Relaxed structures from a DFT study of HCO adsorbed on Rh(111) precovered with 4.0 C per nm²

They can include metastable forms and reference structures, such as a clean host or a free molecule. Learned potentials proposed many of the starting structures, and made any amorphous part.

A slab (C5HORh64), relaxed in rev-vdW-DF2 with the first 32 atoms held:
71
Lattice="10.7803 0 0 -5.3901 9.336 0 0 0 22.5" pbc="T T F"
Rh 0 1.556 6
Rh 2.695 1.556 6
Rh 5.39 1.556 6
Rh 8.085 1.556 6
Rh -1.347 3.89 6
Rh 1.347 3.89 6
Rh 4.043 3.89 6
Rh 6.738 3.89 6
Rh -2.695 6.224 6
Rh 0 6.224 6
Rh 2.695 6.224 6
Rh 5.39 6.224 6
Rh -4.043 8.558 6
Rh -1.348 8.558 6
Rh 1.348 8.558 6
Rh 4.043 8.558 6
Rh 1.347 0.778 8.2
Rh 4.043 0.778 8.2
Rh 6.738 0.778 8.2
Rh 9.433 0.778 8.2
Rh 0 3.112 8.2
Rh 2.695 3.112 8.2
Rh 5.39 3.112 8.2
Rh 8.085 3.112 8.2
Rh -1.347 5.446 8.2
Rh 1.347 5.446 8.2
Rh 4.043 5.446 8.2
Rh 6.738 5.446 8.2
Rh -2.695 7.78 8.2
Rh 0 7.78 8.2
Rh 2.695 7.78 8.2
Rh 5.39 7.78 8.2
Rh 2.694 0.006 10.35
Rh 8.078 0.007 10.348
Rh -0.004 0.014 10.377
Rh 5.387 0.03 10.407
Rh 1.354 2.333 10.367
Rh 4.041 2.34 10.379
Rh 6.743 2.342 10.379
Rh 9.429 2.333 10.367
Rh -0.002 4.679 10.382
Rh 2.695 4.667 10.351
Rh 5.387 4.669 10.401
Rh 8.078 4.667 10.352
Rh -4.038 6.999 10.365
Rh -1.349 6.998 10.367
Rh 1.354 7.001 10.369
Rh 4.044 6.996 10.365
Rh -0.003 1.591 12.527
Rh -0.004 6.254 12.534
Rh 5.384 6.288 12.529
Rh 2.677 1.596 12.596
Rh 5.387 1.556 12.575
Rh 8.1 1.594 12.598
Rh -1.31 3.861 12.618
Rh 1.295 3.863 12.617
Rh -2.703 6.262 12.606
Rh 2.698 6.261 12.607
Rh -4.103 8.533 12.614
Rh -1.306 8.517 12.603
Rh 1.293 8.517 12.612
Rh 4.085 8.531 12.613
Rh 4.084 3.885 12.72
Rh 6.68 3.887 12.713
C 2.692 0.003 13.595
C 8.076 0.005 13.601
C -2.625 4.713 13.651
C 2.608 4.714 13.654
C 5.381 3.387 14.313
O 5.386 2.14 14.582
H 5.386 4.089 15.169

A slab (C5HORh64), relaxed in rev-vdW-DF2 with the first 32 atoms held:
71
Lattice="10.7803 0 0 -5.3901 9.336 0 0 0 22.5" pbc="T T F"
Rh 0 1.556 6
Rh 2.695 1.556 6
Rh 5.39 1.556 6
Rh 8.085 1.556 6
Rh -1.347 3.89 6
Rh 1.347 3.89 6
Rh 4.043 3.89 6
Rh 6.738 3.89 6
Rh -2.695 6.224 6
Rh 0 6.224 6
Rh 2.695 6.224 6
Rh 5.39 6.224 6
Rh -4.043 8.558 6
Rh -1.348 8.558 6
Rh 1.348 8.558 6
Rh 4.043 8.558 6
Rh 1.347 0.778 8.2
Rh 4.043 0.778 8.2
Rh 6.738 0.778 8.2
Rh 9.433 0.778 8.2
Rh 0 3.112 8.2
Rh 2.695 3.112 8.2
Rh 5.39 3.112 8.2
Rh 8.085 3.112 8.2
Rh -1.347 5.446 8.2
Rh 1.347 5.446 8.2
Rh 4.043 5.446 8.2
Rh 6.738 5.446 8.2
Rh -2.695 7.78 8.2
Rh 0 7.78 8.2
Rh 2.695 7.78 8.2
Rh 5.39 7.78 8.2
Rh 8.078 0.005 10.349
Rh 1.347 2.336 10.349
Rh 0.007 0.004 10.366
Rh 5.399 0.013 10.403
Rh 4.048 2.327 10.373
Rh 6.738 2.337 10.371
Rh 9.429 2.331 10.375
Rh -2.687 4.669 10.359
Rh -0.012 4.669 10.376
Rh 2.696 4.657 10.364
Rh 5.385 4.665 10.363
Rh -4.043 7.003 10.37
Rh -1.346 7.009 10.356
Rh 1.349 7.012 10.372
Rh 4.03 7.004 10.373
Rh -2.699 9.332 10.381
Rh -1.373 3.886 12.504
Rh -4.068 8.529 12.528
Rh -0.045 1.528 12.598
Rh 2.736 1.538 12.607
Rh 5.326 1.577 12.612
Rh 1.316 3.935 12.6
Rh 4.06 3.866 12.642
Rh 6.759 3.877 12.635
Rh -2.764 6.173 12.606
Rh 0.041 6.198 12.62
Rh 1.325 8.53 12.602
Rh 4.1 8.543 12.594
Rh -1.354 8.612 12.616
Rh 8.069 1.624 12.704
Rh 2.657 6.21 12.666
Rh 5.434 6.25 12.67
C 1.327 2.333 13.595
C -1.379 6.995 13.594
C 2.722 9.271 13.62
C 4.05 5.432 13.687
C 6.967 2.673 14.266
O 5.913 2.014 14.567
H 7.602 3.022 15.104

A slab (C5HORh64), relaxed in rev-vdW-DF2 with the first 32 atoms held:
71
Lattice="10.7803 0 0 -5.3901 9.336 0 0 0 22.5" pbc="T T F"
Rh 0 1.556 6
Rh 2.695 1.556 6
Rh 5.39 1.556 6
Rh 8.085 1.556 6
Rh -1.347 3.89 6
Rh 1.347 3.89 6
Rh 4.043 3.89 6
Rh 6.738 3.89 6
Rh -2.695 6.224 6
Rh 0 6.224 6
Rh 2.695 6.224 6
Rh 5.39 6.224 6
Rh -4.043 8.558 6
Rh -1.348 8.558 6
Rh 1.348 8.558 6
Rh 4.043 8.558 6
Rh 1.347 0.778 8.2
Rh 4.043 0.778 8.2
Rh 6.738 0.778 8.2
Rh 9.433 0.778 8.2
Rh 0 3.112 8.2
Rh 2.695 3.112 8.2
Rh 5.39 3.112 8.2
Rh 8.085 3.112 8.2
Rh -1.347 5.446 8.2
Rh 1.347 5.446 8.2
Rh 4.043 5.446 8.2
Rh 6.738 5.446 8.2
Rh -2.695 7.78 8.2
Rh 0 7.78 8.2
Rh 2.695 7.78 8.2
Rh 5.39 7.78 8.2
Rh 8.076 -0.001 10.345
Rh 1.348 2.337 10.348
Rh 5.395 0.013 10.409
Rh -1.342 2.332 10.362
Rh 4.044 2.331 10.37
Rh 6.728 2.333 10.367
Rh -0.017 4.672 10.378
Rh 2.693 4.66 10.36
Rh 5.392 4.663 10.369
Rh 8.086 4.663 10.371
Rh -1.352 7.006 10.358
Rh 1.344 7.012 10.373
Rh 4.029 7.001 10.371
Rh 6.734 6.997 10.375
Rh -5.381 9.334 10.365
Rh -2.699 9.331 10.382
Rh -1.385 3.88 12.52
Rh -4.068 8.527 12.528
Rh -0.038 1.527 12.591
Rh 2.741 1.542 12.607
Rh 5.343 1.592 12.623
Rh 8.092 1.618 12.577
Rh 1.311 3.936 12.598
Rh 4.046 3.882 12.624
Rh -2.776 6.162 12.607
Rh 0.03 6.2 12.62
Rh 1.317 8.534 12.603
Rh 4.1 8.539 12.592
Rh -1.356 8.618 12.616
Rh 6.748 3.848 12.72
Rh 2.644 6.217 12.663
Rh 5.421 6.256 12.684
C 8.107 0.014 13.576
C 1.329 2.334 13.594
C -1.397 6.998 13.588
C 4.026 5.443 13.69
C 6.433 3.159 14.498
O 5.741 2.137 14.675
H 6.843 3.676 15.392

A slab (C5HORh64), relaxed in rev-vdW-DF2 with the first 32 atoms held:
71
Lattice="10.7803 0 0 -5.3901 9.336 0 0 0 22.5" pbc="T T F"
Rh 0 1.556 6
Rh 2.695 1.556 6
Rh 5.39 1.556 6
Rh 8.085 1.556 6
Rh -1.347 3.89 6
Rh 1.347 3.89 6
Rh 4.043 3.89 6
Rh 6.738 3.89 6
Rh -2.695 6.224 6
Rh 0 6.224 6
Rh 2.695 6.224 6
Rh 5.39 6.224 6
Rh -4.043 8.558 6
Rh -1.348 8.558 6
Rh 1.348 8.558 6
Rh 4.043 8.558 6
Rh 1.347 0.778 8.2
Rh 4.043 0.778 8.2
Rh 6.738 0.778 8.2
Rh 9.433 0.778 8.2
Rh 0 3.112 8.2
Rh 2.695 3.112 8.2
Rh 5.39 3.112 8.2
Rh 8.085 3.112 8.2
Rh -1.347 5.446 8.2
Rh 1.347 5.446 8.2
Rh 4.043 5.446 8.2
Rh 6.738 5.446 8.2
Rh -2.695 7.78 8.2
Rh 0 7.78 8.2
Rh 2.695 7.78 8.2
Rh 5.39 7.78 8.2
Rh 5.387 4.675 10.346
Rh 2.688 0.006 10.371
Rh 8.081 -0.001 10.404
Rh 1.338 2.33 10.363
Rh 4.044 2.333 10.37
Rh 6.739 2.326 10.359
Rh 9.417 2.339 10.371
Rh -2.699 4.678 10.375
Rh -0.003 4.664 10.366
Rh 2.687 4.684 10.372
Rh -4.027 6.986 10.411
Rh -1.335 7.007 10.38
Rh 1.345 7.015 10.35
Rh 4.05 7.008 10.377
Rh 0.002 9.333 10.356
Rh 5.382 9.334 10.356
Rh 2.664 1.594 12.526
Rh 8.081 1.601 12.524
Rh 1.332 3.852 12.542
Rh 5.374 1.635 12.588
Rh -0.027 1.663 12.612
Rh 3.954 3.861 12.607
Rh 6.782 3.86 12.584
Rh -0.032 6.17 12.572
Rh 2.732 6.2 12.595
Rh -2.661 6.25 12.642
Rh 5.391 6.256 12.608
Rh -4.007 8.534 12.62
Rh -1.428 8.558 12.599
Rh 4.011 8.561 12.612
Rh -1.369 3.921 12.749
Rh 1.346 8.588 12.737
C 0.006 0.054 13.593
C 5.231 0.119 13.643
C 5.375 4.641 13.582
C 1.347 6.862 13.64
C -1.777 4.571 14.523
O -2.372 5.654 14.693
H -1.49 3.987 15.424

A slab (C5HORh64), relaxed in rev-vdW-DF2 with the first 32 atoms held:
71
Lattice="10.7803 0 0 -5.3901 9.336 0 0 0 22.5" pbc="T T F"
Rh 0 1.556 6
Rh 2.695 1.556 6
Rh 5.39 1.556 6
Rh 8.085 1.556 6
Rh -1.347 3.89 6
Rh 1.347 3.89 6
Rh 4.043 3.89 6
Rh 6.738 3.89 6
Rh -2.695 6.224 6
Rh 0 6.224 6
Rh 2.695 6.224 6
Rh 5.39 6.224 6
Rh -4.043 8.558 6
Rh -1.348 8.558 6
Rh 1.348 8.558 6
Rh 4.043 8.558 6
Rh 1.347 0.778 8.2
Rh 4.043 0.778 8.2
Rh 6.738 0.778 8.2
Rh 9.433 0.778 8.2
Rh 0 3.112 8.2
Rh 2.695 3.112 8.2
Rh 5.39 3.112 8.2
Rh 8.085 3.112 8.2
Rh -1.347 5.446 8.2
Rh 1.347 5.446 8.2
Rh 4.043 5.446 8.2
Rh 6.738 5.446 8.2
Rh -2.695 7.78 8.2
Rh 0 7.78 8.2
Rh 2.695 7.78 8.2
Rh 5.39 7.78 8.2
Rh 2.692 0.012 10.378
Rh 5.392 0.002 10.35
Rh 8.082 0.001 10.385
Rh 10.77 0.001 10.35
Rh 1.343 2.334 10.363
Rh 4.051 2.335 10.361
Rh 6.749 2.322 10.39
Rh 9.428 2.325 10.391
Rh -2.7 4.677 10.381
Rh -0.006 4.67 10.351
Rh 2.692 4.687 10.379
Rh 5.388 4.67 10.351
Rh -1.339 6.998 10.369
Rh 1.352 7.006 10.376
Rh 4.043 7.009 10.377
Rh 6.734 6.995 10.368
Rh 2.692 1.595 12.53
Rh -2.697 6.251 12.535
Rh 2.693 6.253 12.518
Rh 0.014 1.597 12.597
Rh 5.37 1.603 12.6
Rh 8.081 1.618 12.601
Rh -1.402 3.87 12.619
Rh 1.392 3.865 12.613
Rh 3.981 3.867 12.615
Rh 6.775 3.871 12.62
Rh 0.003 6.274 12.606
Rh 5.384 6.271 12.605
Rh -3.995 8.52 12.603
Rh -1.409 8.524 12.602
Rh 1.38 8.546 12.72
Rh 3.999 8.544 12.725
C 0.106 0.049 13.64
C 5.274 0.051 13.636
C -0.004 4.679 13.602
C 5.378 4.679 13.606
C 2.685 9.023 14.311
O 8.077 0.935 14.571
H 2.682 8.324 15.169
